Relaxed surfaces of Pd33Se4 (Amm2)

Miller indices refer to the conventional cell with roughly a = 7.8 Å, b = 3.9 Å, c = 38.8 Å. A slab's termination, or an adsorbate's site, needn't be the most stable one. Unless it was free, the lattice is the bulk crystal's, which may come from another functional.

A (001) slab (33 Pd and 4 Se atoms, net moment 8.3 μB), relaxed in r2SCAN+rVV10 with the first 16 atoms held:
37
Lattice="3.9162 0 0 0 7.8199 0 0 0 31.4178" pbc="T T F"
Pd 1.958 0 13.038
Pd 0 1.955 13.037
Pd 0 5.864 13.037
Pd 1.958 3.91 13.054
Pd 0 0 14.96
Pd 1.958 1.952 14.978
Pd 0 3.91 14.964
Pd 1.958 5.868 14.978
Pd 1.958 0 16.888
Pd 0 1.953 16.908
Pd 1.958 3.91 16.883
Pd 0 5.867 16.908
Pd 0 0 18.833
Pd 1.958 1.958 18.823
Pd 0 3.91 18.826
Pd 1.958 5.862 18.823
Pd 0 0 7.206
Se 1.958 1.832 7.531
Se 1.958 5.988 7.531
Pd 1.958 3.91 9.022
Pd 0 2.019 9.136
Pd 0 5.801 9.136
Pd 1.958 0 9.23
Pd 0 0 11.139
Pd 1.958 1.988 11.07
Pd 0 3.91 11.117
Pd 1.958 5.832 11.07
Pd 0 1.955 20.733
Pd 0 5.865 20.733
Pd 1.958 0 20.81
Pd 1.958 3.91 20.811
Pd 1.958 1.955 22.748
Pd 0 3.91 22.75
Pd 1.958 5.865 22.748
Pd 0 0 22.751
Se 1.958 0 24.223
Se 1.958 3.91 24.219

A (011) slab (99 Pd and 12 Se atoms, net moment 20.3 μB), relaxed in r2SCAN+rVV10 with the first 40 atoms held:
111
Lattice="7.8199 0 0 0 19.4946 0 0 0 25.769" pbc="T T F"
Pd 0 0.701 10.836
Pd 2.011 2.684 11.036
Pd 5.809 2.684 11.036
Pd 0 4.667 11.237
Pd 3.91 4.667 11.237
Pd 1.955 6.568 11.429
Pd 5.864 6.568 11.429
Pd 0 8.482 11.622
Pd 3.91 8.485 11.622
Pd 1.953 10.42 11.817
Pd 5.867 10.42 11.817
Pd 0 12.335 12.011
Pd 3.91 12.328 12.01
Pd 1.968 14.226 12.202
Pd 5.852 14.226 12.202
Pd 0 16.196 12.401
Pd 3.91 16.272 12.408
Se 1.909 0.929 12.827
Se 5.911 0.929 12.827
Pd 3.91 2.431 12.979
Pd 0 2.538 12.99
Pd 1.973 4.414 13.179
Pd 5.847 4.414 13.179
Pd 0 6.373 13.377
Pd 3.91 6.389 13.378
Pd 1.952 8.303 13.572
Pd 5.868 8.303 13.572
Pd 0 10.203 13.764
Pd 3.91 10.199 13.763
Pd 1.958 12.129 13.958
Pd 5.862 12.129 13.958
Pd 0 14.093 14.156
Pd 3.91 14.108 14.158
Pd 1.976 16.034 14.352
Pd 5.844 16.034 14.352
Se 0 17.446 14.495
Se 3.91 17.556 14.506
Pd 0 0.308 14.733
Pd 2.011 2.291 14.933
Pd 5.809 2.291 14.933
Pd 1.965 3.368 7.123
Pd 5.855 3.368 7.123
Pd 0 5.201 7.374
Pd 3.91 5.216 7.369
Pd 1.951 7.022 7.556
Pd 5.869 7.022 7.556
Pd 0 8.896 7.749
Pd 3.91 8.89 7.747
Pd 1.956 10.799 7.945
Pd 5.864 10.799 7.945
Pd 0 12.67 8.124
Pd 3.91 12.676 8.133
Pd 1.951 14.491 8.314
Pd 5.868 14.491 8.314
Pd 3.91 16.348 8.435
Pd 0 16.352 8.448
Se 1.933 1.535 8.795
Se 5.886 1.535 8.795
Pd 3.91 2.948 8.999
Pd 0 2.981 9.031
Pd 1.962 4.879 9.336
Pd 5.858 4.879 9.336
Pd 0 6.807 9.512
Pd 3.91 6.814 9.512
Pd 1.954 8.707 9.687
Pd 5.866 8.707 9.687
Pd 0 10.593 9.879
Pd 3.91 10.589 9.88
Pd 1.958 12.487 10.083
Pd 5.861 12.487 10.083
Pd 0 14.41 10.299
Pd 3.91 14.428 10.309
Pd 1.956 16.364 10.389
Pd 5.864 16.364 10.389
Se 0 17.812 10.447
Se 3.91 17.797 10.411
Pd 0 4.271 15.112
Pd 3.91 4.277 15.115
Pd 1.956 6.186 15.303
Pd 5.864 6.186 15.303
Pd 0 8.095 15.496
Pd 3.91 8.098 15.502
Pd 1.956 10.02 15.69
Pd 5.864 10.02 15.69
Pd 0 11.932 15.865
Pd 3.91 11.933 15.874
Pd 1.956 13.844 16.069
Pd 5.864 13.844 16.069
Pd 3.91 15.875 16.338
Pd 0 15.883 16.367
Se 1.946 0.789 16.894
Se 5.874 0.789 16.894
Pd 0 2.244 16.993
Pd 3.91 2.268 17.009
Pd 1.946 4.122 17.022
Pd 5.874 4.122 17.022
Pd 0 6.028 17.245
Pd 0 18.664 17.185
Pd 3.91 6.029 17.252
Pd 1.958 7.921 17.429
Pd 5.862 7.921 17.429
Pd 0 9.796 17.615
Pd 3.91 9.816 17.625
Pd 1.929 11.697 17.806
Pd 5.891 11.697 17.806
Pd 3.91 13.537 17.981
Pd 0 13.627 17.975
Pd 1.973 15.506 18.238
Pd 5.847 15.506 18.238
Se 0 16.794 18.743
Se 3.91 15.247 19.614

A (102) slab (66 Pd and 8 Se atoms, net moment 15.3 μB), relaxed in r2SCAN+rVV10 with the first 49 atoms held:
74
Lattice="3.9162 0 0 -1.9581 20.9131 0 0 0 32.0252" pbc="T T F"
Pd 1.958 1.561 11.483
Pd 0 11.993 11.493
Pd 0 5.899 11.84
Se 1.958 16.043 12.017
Pd 1.958 10.205 12.214
Pd 1.958 20.697 12.199
Pd 0 14.552 12.509
Pd 1.958 4.124 12.561
Se 0 19.348 12.743
Pd 0 8.434 12.928
Pd 0 2.357 13.284
Pd 1.958 12.77 13.268
Pd 1.958 6.653 13.645
Pd 0 17.152 13.629
Pd 1.958 0.49 14.045
Pd 0 10.952 14.02
Pd 0 4.852 14.372
Pd 1.958 15.257 14.393
Pd 1.958 9.152 14.749
Pd 1.958 3.009 15.115
Pd 0 13.455 15.119
Pd 0 7.362 15.469
Se 1.958 17.47 15.558
Pd 1.958 11.682 15.834
Pd 0 1.176 15.854
Pd 1.958 5.584 16.181
Pd 0 16.056 16.239
Se 0 20.708 16.41
Pd 0 9.899 16.553
Pd 0 3.809 16.886
Pd 1.958 14.246 16.927
Pd 1.958 8.111 17.274
Pd 1.958 1.937 17.633
Pd 0 12.414 17.647
Pd 0 6.308 18.001
Pd 1.958 16.818 17.979
Pd 1.958 10.612 18.37
Pd 1.958 4.485 18.735
Pd 0 14.917 18.745
Pd 0 8.823 19.093
Se 1.958 18.967 19.27
Pd 0 2.708 19.452
Pd 1.958 13.129 19.466
Pd 1.958 7.049 19.813
Pd 0 17.476 19.761
Se 1.958 1.359 19.996
Pd 0 11.358 20.18
Pd 0 5.281 20.536
Pd 1.958 15.694 20.521
Pd 1.958 11.964 7.156
Pd 0 10.307 7.931
Se 1.958 14.166 8.196
Pd 1.958 8.649 8.623
Pd 0 12.93 8.866
Pd 0 6.924 9.327
Pd 1.958 11.221 9.734
Pd 1.958 5.166 10.041
Pd 0 9.43 10.441
Pd 1.958 13.861 10.66
Pd 0 3.4 10.768
Pd 1.958 7.664 11.136
Pd 0 19.995 20.413
Pd 1.958 9.599 20.882
Pd 0 13.863 21.251
Pd 1.958 3.436 21.356
Pd 0 7.842 21.585
Pd 1.958 12.101 21.979
Pd 1.958 6.061 22.299
Pd 0 10.347 22.694
Pd 0 4.36 23.17
Pd 1.958 8.63 23.404
Se 1.958 3.113 23.836
Pd 0 6.978 24.101
Pd 1.958 5.323 24.877

A (102) slab (99 Pd and 12 Se atoms, net moment 22.5 μB), relaxed in r2SCAN+rVV10 with the first 49 atoms held:
111
Lattice="3.9162 0 0 -1.9581 20.9131 0 0 0 39.2779" pbc="T T F"
Pd 1.958 3.009 15.115
Pd 0 13.455 15.119
Pd 0 7.362 15.469
Se 1.958 17.47 15.558
Pd 1.958 11.682 15.834
Pd 0 1.176 15.854
Pd 1.958 5.584 16.181
Pd 0 16.056 16.239
Se 0 20.708 16.41
Pd 0 9.899 16.553
Pd 0 3.809 16.886
Pd 1.958 14.246 16.927
Pd 1.958 8.111 17.274
Pd 1.958 1.937 17.633
Pd 0 12.414 17.647
Pd 0 6.308 18.001
Pd 1.958 16.818 17.979
Pd 1.958 10.612 18.37
Pd 1.958 4.485 18.735
Pd 0 14.917 18.745
Pd 0 8.823 19.093
Se 1.958 18.967 19.27
Pd 0 2.708 19.452
Pd 1.958 13.129 19.466
Pd 1.958 7.049 19.813
Pd 0 17.476 19.761
Se 1.958 1.359 19.996
Pd 0 11.358 20.18
Pd 0 5.281 20.536
Pd 1.958 15.694 20.521
Pd 1.958 9.577 20.898
Pd 0 20.076 20.881
Pd 1.958 3.414 21.297
Pd 0 13.876 21.272
Pd 0 7.776 21.624
Pd 1.958 18.181 21.645
Pd 1.958 12.076 22.001
Pd 1.958 5.933 22.367
Pd 0 16.379 22.372
Pd 0 10.286 22.722
Se 1.958 20.394 22.811
Pd 0 4.1 23.107
Pd 1.958 14.606 23.086
Pd 1.958 8.508 23.434
Pd 0 18.98 23.491
Se 1.958 2.719 23.663
Pd 0 12.823 23.805
Pd 0 6.733 24.139
Pd 1.958 17.17 24.18
Pd 1.958 11.902 7.171
Pd 0 10.26 7.961
Se 1.958 14.114 8.185
Pd 1.958 8.616 8.652
Pd 0 12.885 8.871
Pd 0 6.907 9.361
Pd 1.958 11.185 9.763
Pd 1.958 5.16 10.074
Pd 0 9.41 10.483
Pd 1.958 13.828 10.654
Pd 0 3.408 10.785
Pd 1.958 7.654 11.171
Pd 1.958 1.647 11.532
Pd 0 11.974 11.513
Pd 0 5.889 11.879
Se 1.958 16 11.986
Pd 1.958 20.797 12.088
Pd 1.958 10.19 12.264
Pd 0 14.563 12.494
Se 0 19.437 12.484
Pd 1.958 4.117 12.599
Pd 0 8.412 12.974
Pd 0 2.331 13.318
Pd 1.958 12.788 13.26
Pd 0 17.285 13.638
Pd 1.958 6.628 13.669
Pd 1.958 0.442 14.023
Pd 0 10.955 14.035
Pd 0 4.841 14.387
Pd 1.958 15.282 14.377
Pd 1.958 9.151 14.767
Pd 1.958 11.036 24.507
Pd 1.958 4.858 24.929
Pd 0 15.339 24.88
Pd 0 9.236 25.237
Pd 1.958 19.718 25.28
Pd 1.958 13.559 25.598
Pd 1.958 7.419 25.999
Pd 0 17.831 25.988
Pd 0 11.777 26.3
Pd 1.958 16.05 26.686
Se 0 0.744 26.808
Pd 0 5.686 26.752
Pd 1.958 10.01 27.016
Pd 0 20.207 27.282
Se 1.958 4.352 27.361
Pd 0 14.29 27.394
Pd 1.958 1.994 27.589
Pd 0 8.265 27.778
Pd 1.958 18.465 27.801
Pd 1.958 12.548 28.106
Pd 0 16.749 28.525
Pd 1.958 6.449 28.656
Pd 0 10.818 28.806
Pd 1.958 15.031 29.217
Pd 1.958 9.069 29.54
Pd 0 13.314 29.927
Pd 0 7.389 30.448
Pd 1.958 11.63 30.646
Se 1.958 6.155 31.134
Pd 0 10.005 31.346
Pd 1.958 8.373 32.142

A (100) slab (66 Pd and 8 Se atoms, net moment 15 μB), relaxed in r2SCAN+rVV10 with the first 37 atoms held:
74
Lattice="3.9162 0 0 -1.9581 19.3961 0 0 0 28.0208" pbc="T T F"
Pd 1.958 2.885 11.127
Pd 0 4.9 11.119
Pd 1.958 6.81 11.109
Pd 0 8.725 11.104
Pd 1.958 10.655 11.103
Pd 0 12.597 11.106
Pd 1.958 14.564 11.124
Se 1.958 18.067 11.06
Pd 0 16.501 11.162
Se 1.958 1.356 13.061
Pd 0 2.844 13.061
Pd 1.958 4.821 13.061
Pd 0 6.808 13.061
Pd 1.958 8.75 13.061
Pd 0 10.67 13.061
Pd 1.958 12.579 13.061
Pd 0 14.508 13.061
Pd 1.958 16.557 13.061
Pd 1.958 2.885 14.995
Pd 0 4.9 15.003
Pd 1.958 6.81 15.013
Pd 0 8.725 15.018
Pd 1.958 10.655 15.018
Pd 0 12.597 15.015
Pd 1.958 14.564 14.998
Pd 0 16.501 14.96
Se 1.958 18.067 15.062
Se 1.958 1.466 16.971
Pd 0 2.92 16.971
Pd 1.958 4.836 16.971
Pd 0 6.801 16.971
Pd 1.958 8.745 16.971
Pd 0 10.673 16.971
Pd 1.958 12.596 16.971
Pd 0 14.508 16.971
Pd 1.958 16.45 16.971
Pd 0 18.493 16.971
Pd 0 16.29 7.091
Se 1.958 17.79 7.132
Pd 1.958 3.161 7.173
Pd 0 5.025 7.225
Pd 1.958 6.854 7.224
Pd 0 8.749 7.227
Pd 1.958 10.658 7.236
Pd 0 12.546 7.227
Pd 1.958 14.454 7.242
Se 1.958 1.514 9.011
Pd 0 2.947 9.104
Pd 0 18.495 9.083
Pd 1.958 4.895 9.215
Pd 0 6.84 9.178
Pd 1.958 8.749 9.164
Pd 0 10.665 9.173
Pd 1.958 12.587 9.18
Pd 0 14.499 9.178
Pd 1.958 16.429 9.155
Pd 0 4.929 18.909
Pd 1.958 6.836 18.899
Pd 0 8.746 18.901
Pd 1.958 10.66 18.911
Pd 0 12.56 18.905
Pd 1.958 14.491 18.891
Pd 1.958 2.928 18.979
Pd 0 16.442 19.026
Se 1.958 17.921 19.047
Pd 1.958 5.006 20.84
Pd 1.958 8.77 20.849
Pd 0 6.896 20.86
Pd 0 10.657 20.857
Pd 1.958 12.541 20.87
Pd 0 14.375 20.869
Pd 1.958 16.237 20.927
Pd 0 3.214 21.019
Se 1.958 1.855 21.163

A (013) slab (99 Pd and 12 Se atoms, net moment 20.3 μB), relaxed in r2SCAN+rVV10 with the first 52 atoms held:
111
Lattice="7.8199 0 0 0 20.2661 0 0 0 28.0628" pbc="T T F"
Pd 1.976 19.208 11.541
Pd 5.844 19.208 11.541
Pd 1.953 13.05 11.722
Pd 5.867 13.05 11.722
Pd 1.973 6.895 11.903
Pd 5.847 6.895 11.903
Se 0 0.3 11.952
Se 3.91 0.405 11.984
Pd 0 14.892 12.28
Pd 3.91 14.886 12.278
Pd 0 8.779 12.474
Pd 3.91 8.794 12.479
Pd 0 2.567 12.639
Pd 1.968 16.711 12.831
Pd 5.852 16.711 12.831
Pd 1.952 10.636 13.036
Pd 5.868 10.636 13.036
Pd 2.011 4.474 13.216
Pd 5.809 4.474 13.216
Pd 0 18.607 13.405
Pd 3.91 18.679 13.427
Pd 0 12.464 13.59
Pd 3.91 12.459 13.589
Pd 0 6.381 13.794
Pd 3.91 6.381 13.794
Pd 1.958 14.316 14.151
Pd 5.862 14.316 14.151
Pd 1.955 8.21 14.348
Pd 5.864 8.21 14.348
Se 1.909 2.407 14.636
Se 5.911 2.407 14.636
Pd 0 16.205 14.723
Pd 3.91 16.22 14.728
Pd 0 10.051 14.905
Pd 3.91 10.054 14.906
Pd 3.91 3.852 15.074
Pd 0 3.955 15.105
Pd 1.976 18.073 15.289
Pd 5.844 18.073 15.289
Pd 1.953 11.915 15.47
Pd 5.867 11.915 15.47
Pd 1.973 5.759 15.651
Pd 5.847 5.759 15.651
Se 0 19.431 15.7
Se 3.91 19.536 15.732
Pd 0 13.757 16.028
Pd 3.91 13.751 16.026
Pd 0 7.644 16.222
Pd 3.91 7.659 16.227
Pd 0 1.431 16.387
Pd 1.968 15.576 16.579
Pd 5.852 15.576 16.579
Se 1.825 6.799 6.344
Se 5.995 6.799 6.344
Pd 0 8.549 6.422
Pd 3.91 6.395 7.575
Pd 0 6.044 7.789
Pd 1.985 8.246 8.255
Pd 5.835 8.246 8.255
Pd 0 10.022 8.728
Pd 3.91 10.048 8.753
Pd 1.951 11.807 9.314
Pd 5.869 11.807 9.314
Pd 2.027 5.673 9.399
Pd 5.792 5.673 9.399
Pd 0 13.61 9.864
Pd 3.91 13.603 9.863
Pd 0 7.553 10.069
Pd 3.91 7.583 10.064
Pd 1.959 15.434 10.415
Pd 5.861 15.434 10.415
Pd 1.949 9.38 10.63
Pd 5.871 9.38 10.63
Se 1.941 3.679 10.831
Se 5.878 3.679 10.831
Pd 0 17.31 11.017
Pd 3.91 17.322 11.032
Pd 0 11.202 11.169
Pd 3.91 11.204 11.182
Pd 0 5.096 11.27
Pd 3.91 5.059 11.309
Pd 1.953 9.478 16.768
Pd 5.867 9.478 16.768
Pd 1.961 3.386 16.954
Pd 5.859 3.386 16.954
Pd 0 17.479 17.224
Pd 3.91 17.532 17.232
Pd 0 11.296 17.318
Pd 3.91 11.293 17.318
Pd 0 5.263 17.517
Pd 3.91 5.26 17.502
Pd 1.958 13.123 17.857
Pd 5.862 13.123 17.857
Pd 1.956 7.07 18.075
Pd 5.864 7.07 18.075
Pd 0 14.965 18.409
Pd 3.91 14.974 18.41
Pd 0 8.892 18.624
Pd 3.91 8.896 18.629
Pd 1.956 16.741 19.114
Pd 5.864 16.741 19.114
Pd 1.952 10.725 19.181
Pd 5.868 10.725 19.181
Pd 0 12.504 19.739
Pd 3.91 12.503 19.739
Se 0 18.04 19.671
Se 3.91 18.041 19.675
Pd 1.956 14.214 20.285
Pd 5.864 14.214 20.285
Pd 0 15.937 20.907
Pd 3.91 15.939 20.912

A (111) slab (99 Pd and 12 Se atoms, net moment 23.4 μB), relaxed in r2SCAN+rVV10 with the first 40 atoms held:
111
Lattice="8.7457 0 0 0.8768 19.4749 0 0 0 24.5693" pbc="T T F"
Pd 6.979 16.524 10.446
Pd 8.746 6.773 10.454
Pd 4.373 8.691 10.627
Se 1.707 1.247 10.814
Pd 8.746 10.607 10.8
Pd 6.071 2.807 10.95
Pd 4.373 12.537 10.975
Pd 1.764 4.733 11.157
Pd 8.746 14.501 11.152
Pd 6.12 6.693 11.326
Pd 4.373 16.485 11.331
Pd 1.746 8.627 11.499
Se 8.746 17.858 11.455
Pd 7.869 0.742 11.668
Pd 6.122 10.549 11.675
Pd 3.496 2.67 11.842
Pd 1.751 12.456 11.848
Pd 7.869 4.711 12.026
Pd 6.109 14.359 12.012
Pd 3.496 6.632 12.2
Pd 1.767 16.365 12.208
Pd 7.869 8.53 12.371
Pd 3.496 10.445 12.544
Se 5.285 1.086 12.599
Pd 0.921 2.645 12.744
Pd 7.869 12.387 12.719
Pd 5.228 4.577 12.885
Pd 3.496 14.359 12.897
Pd 0.872 6.536 13.07
Pd 7.869 16.252 13.068
Pd 5.246 8.469 13.246
Se 3.496 17.81 13.209
Pd 0.87 10.391 13.417
Pd 6.992 2.619 13.595
Pd 5.241 12.299 13.589
Pd 2.619 4.554 13.77
Pd 0.883 14.2 13.767
Pd 6.992 6.458 13.942
Pd 5.226 16.209 13.934
Pd 2.619 8.376 14.115
Se 3.304 2.941 6.894
Pd 6.129 8.998 7.306
Pd 7.937 3.236 7.532
Pd 1.776 10.918 7.466
Pd 6.133 12.833 7.625
Pd 3.428 5.162 7.727
Pd 1.72 14.767 7.764
Pd 6.097 16.529 7.834
Se 1.668 17.931 7.753
Pd 7.851 7.022 7.911
Pd 3.493 8.93 8.052
Pd 7.875 10.842 8.197
Pd 5.266 3.171 8.269
Pd 3.485 12.782 8.357
Pd 0.856 5.083 8.534
Pd 7.847 14.64 8.546
Pd 0.661 0.734 8.598
Pd 5.217 6.901 8.678
Pd 3.455 16.608 8.665
Pd 0.858 8.81 8.828
Se 6.991 1.538 8.952
Pd 5.196 10.786 9.039
Pd 2.599 2.93 9.186
Pd 0.831 12.702 9.209
Pd 6.972 4.939 9.413
Pd 5.199 14.618 9.439
Pd 0.817 16.552 9.53
Se 5.246 17.988 9.538
Pd 2.591 6.872 9.559
Pd 6.985 8.779 9.8
Pd 2.602 10.697 9.966
Pd 8.73 2.956 10.133
Pd 6.99 12.599 10.139
Pd 4.356 4.879 10.298
Pd 2.612 14.527 10.306
Pd 6.989 10.281 14.27
Pd 4.334 2.53 14.43
Pd 2.623 12.205 14.432
Se 8.634 0.984 14.491
Pd 8.781 4.454 14.592
Pd 7.007 14.151 14.576
Pd 4.377 6.391 14.769
Pd 2.6 16.196 14.861
Pd 8.773 8.305 15.02
Se 7.018 17.495 15.104
Pd 6.062 0.449 15.238
Pd 4.389 10.22 15.194
Pd 8.761 12.111 15.332
Pd 1.766 2.331 15.444
Pd 4.386 14.018 15.402
Pd 6.138 4.419 15.494
Pd 1.751 6.374 15.751
Pd 8.8 16.003 15.809
Pd 6.138 8.261 15.9
Pd 1.764 10.136 16.063
Se 3.724 1.005 16.228
Pd 6.101 12.04 16.212
Pd 7.84 2.484 16.258
Pd 3.441 4.334 16.35
Pd 1.723 13.893 16.405
Pd 7.857 6.253 16.514
Pd 6.087 15.78 16.559
Pd 3.503 8.161 16.654
Pd 7.873 10.094 16.791
Pd 3.519 11.987 16.981
Pd 5.259 2.554 17.135
Pd 0.848 4.311 17.115
Pd 7.812 13.792 17.126
Pd 5.22 6.162 17.277
Se 2.171 16.083 17.263
Pd 4.001 14.641 17.87

A (101) slab (99 Pd and 12 Se atoms, net moment 21.3 μB), relaxed in r2SCAN+rVV10 with the first 55 atoms held:
111
Lattice="3.9162 0 0 0 39.5725 0 0 0 28.7613" pbc="T T F"
Pd 1.958 2.438 11.717
Pd 1.958 12.347 11.734
Pd 0 32.118 11.738
Pd 0 22.232 11.757
Pd 0 10.463 12.114
Pd 1.958 30.246 12.115
Pd 1.958 8.573 12.495
Se 1.958 18.088 12.525
Pd 0 28.364 12.494
Se 0 37.893 12.615
Pd 1.958 36.337 12.824
Pd 0 6.667 12.88
Pd 0 16.573 12.934
Pd 1.958 26.46 12.878
Pd 0 34.446 13.244
Pd 1.958 4.741 13.268
Pd 1.958 14.667 13.279
Pd 0 24.512 13.271
Pd 0 2.862 13.647
Pd 0 12.735 13.651
Pd 1.958 22.574 13.662
Pd 1.958 32.521 13.65
Se 1.958 1.437 13.934
Pd 1.958 10.831 14.032
Se 0 21.115 13.956
Pd 0 30.618 14.037
Pd 0 8.939 14.414
Pd 1.958 28.726 14.417
Pd 1.958 38.688 14.402
Pd 1.958 7.063 14.797
Pd 1.958 17.003 14.784
Pd 0 26.848 14.791
Pd 0 36.684 14.806
Pd 0 5.193 15.184
Pd 0 14.994 15.189
Pd 1.958 24.974 15.159
Pd 1.958 34.78 15.19
Pd 0 22.996 15.55
Pd 1.958 3.218 15.59
Pd 1.958 13.104 15.571
Pd 0 32.906 15.567
Pd 0 11.232 15.948
Pd 1.958 31.022 15.947
Pd 1.958 9.35 16.327
Pd 0 29.132 16.328
Se 1.958 18.879 16.448
Se 0 38.647 16.357
Pd 0 7.446 16.711
Pd 0 17.323 16.657
Pd 1.958 27.226 16.712
Pd 1.958 37.132 16.767
Pd 1.958 5.498 17.104
Pd 1.958 15.433 17.077
Pd 0 25.3 17.101
Pd 0 35.226 17.112
Pd 0 34.767 7.086
Pd 1.958 32.996 7.54
Pd 0 31.242 7.921
Pd 1.958 29.415 8.309
Se 0 36.742 8.515
Pd 0 27.56 8.7
Se 1.958 17.096 8.761
Pd 1.958 35.403 8.948
Pd 0 15.619 9.008
Pd 1.958 25.707 9.086
Pd 1.958 13.822 9.484
Pd 0 23.83 9.502
Pd 0 33.565 9.483
Pd 0 11.93 9.834
Pd 1.958 21.982 9.771
Se 0 20.569 9.932
Pd 1.958 31.68 9.851
Pd 1.958 10.066 10.226
Pd 0 29.82 10.215
Pd 0 8.175 10.616
Pd 0 18.208 10.572
Pd 1.958 27.953 10.602
Pd 0 35.988 10.882
Pd 1.958 6.284 10.987
Pd 1.958 16.124 10.991
Pd 0 26.076 10.996
Pd 0 4.42 11.361
Pd 0 14.225 11.378
Pd 1.958 24.194 11.381
Pd 1.958 34.003 11.36
Pd 0 13.494 17.463
Pd 1.958 23.495 17.512
Pd 1.958 33.303 17.47
Pd 0 3.668 17.572
Pd 0 19.781 17.67
Pd 1.958 11.612 17.847
Pd 0 31.427 17.845
Se 1.958 2.3 17.936
Se 0 22.125 17.941
Pd 0 9.722 18.22
Pd 1.958 29.546 18.215
Pd 1.958 7.857 18.608
Pd 0 27.681 18.594
Pd 0 37.415 18.635
Pd 0 6.063 19
Pd 1.958 25.851 19.02
Pd 1.958 35.524 19.017
Pd 1.958 4.247 19.448
Pd 0 33.684 19.385
Pd 0 23.968 19.56
Pd 1.958 31.828 19.747
Pd 0 29.989 20.119
Pd 1.958 28.19 20.525
Pd 0 26.395 20.904
Pd 1.958 24.756 21.522
Se 0 23.479 21.945

A (013) slab (99 Pd and 12 Se atoms, net moment 20.9 μB), relaxed in r2SCAN+rVV10 with the first 52 atoms held:
111
Lattice="7.8199 0 0 0 20.2661 0 0 0 28.0628" pbc="T T F"
Pd 1.976 19.208 11.541
Pd 5.844 19.208 11.541
Pd 1.953 13.05 11.722
Pd 5.867 13.05 11.722
Pd 1.973 6.895 11.903
Pd 5.847 6.895 11.903
Se 0 0.3 11.952
Se 3.91 0.405 11.984
Pd 0 14.892 12.28
Pd 3.91 14.886 12.278
Pd 0 8.779 12.474
Pd 3.91 8.794 12.479
Pd 0 2.567 12.639
Pd 1.968 16.711 12.831
Pd 5.852 16.711 12.831
Pd 1.952 10.636 13.036
Pd 5.868 10.636 13.036
Pd 2.011 4.474 13.216
Pd 5.809 4.474 13.216
Pd 0 18.607 13.405
Pd 3.91 18.679 13.427
Pd 0 12.464 13.59
Pd 3.91 12.459 13.589
Pd 0 6.381 13.794
Pd 3.91 6.381 13.794
Pd 1.958 14.316 14.151
Pd 5.862 14.316 14.151
Pd 1.955 8.21 14.348
Pd 5.864 8.21 14.348
Se 1.909 2.407 14.636
Se 5.911 2.407 14.636
Pd 0 16.205 14.723
Pd 3.91 16.22 14.728
Pd 0 10.051 14.905
Pd 3.91 10.054 14.906
Pd 3.91 3.852 15.074
Pd 0 3.955 15.105
Pd 1.976 18.073 15.289
Pd 5.844 18.073 15.289
Pd 1.953 11.915 15.47
Pd 5.867 11.915 15.47
Pd 1.973 5.759 15.651
Pd 5.847 5.759 15.651
Se 0 19.431 15.7
Se 3.91 19.536 15.732
Pd 0 13.757 16.028
Pd 3.91 13.751 16.026
Pd 0 7.644 16.222
Pd 3.91 7.659 16.227
Pd 0 1.431 16.387
Pd 1.968 15.576 16.579
Pd 5.852 15.576 16.579
Se 1.956 5.42 6.97
Se 5.864 5.42 6.97
Pd 0 6.644 7.528
Pd 3.91 6.656 7.51
Pd 1.954 8.263 8.238
Pd 5.866 8.263 8.238
Pd 0 10.043 8.762
Pd 3.91 10.05 8.76
Pd 1.953 11.82 9.316
Pd 5.867 11.82 9.316
Pd 1.964 5.715 9.386
Pd 5.856 5.715 9.386
Pd 0 13.618 9.865
Pd 3.91 13.607 9.859
Pd 0 7.579 10.072
Pd 3.91 7.589 10.065
Pd 1.961 15.438 10.415
Pd 5.859 15.438 10.415
Pd 1.954 9.392 10.638
Pd 5.866 9.392 10.638
Se 1.935 3.687 10.836
Se 5.885 3.687 10.836
Pd 0 17.306 11.014
Pd 3.91 17.324 11.034
Pd 0 11.211 11.182
Pd 3.91 11.211 11.182
Pd 0 5.102 11.313
Pd 3.91 5.067 11.281
Pd 1.952 9.486 16.772
Pd 5.868 9.486 16.772
Pd 1.962 3.371 16.954
Pd 5.858 3.371 16.954
Pd 0 17.408 17.145
Pd 3.91 17.539 17.223
Pd 0 11.31 17.322
Pd 3.91 11.3 17.32
Pd 0 5.263 17.516
Pd 3.91 5.26 17.503
Pd 1.965 13.141 17.858
Pd 5.855 13.141 17.858
Pd 1.955 7.077 18.073
Pd 5.865 7.077 18.073
Pd 0 19.81 18.253
Pd 0 14.986 18.411
Pd 3.91 15.042 18.4
Pd 0 8.904 18.623
Pd 3.91 8.906 18.629
Pd 1.88 16.882 19.105
Pd 5.94 16.882 19.105
Pd 1.952 10.745 19.18
Pd 5.868 10.745 19.18
Se 3.91 18.125 19.62
Pd 0 12.542 19.741
Pd 3.91 12.544 19.728
Se 0 18.172 20.014
Pd 1.973 14.282 20.255
Pd 5.847 14.282 20.255
Pd 0 15.906 20.932
Pd 3.91 16.046 20.852
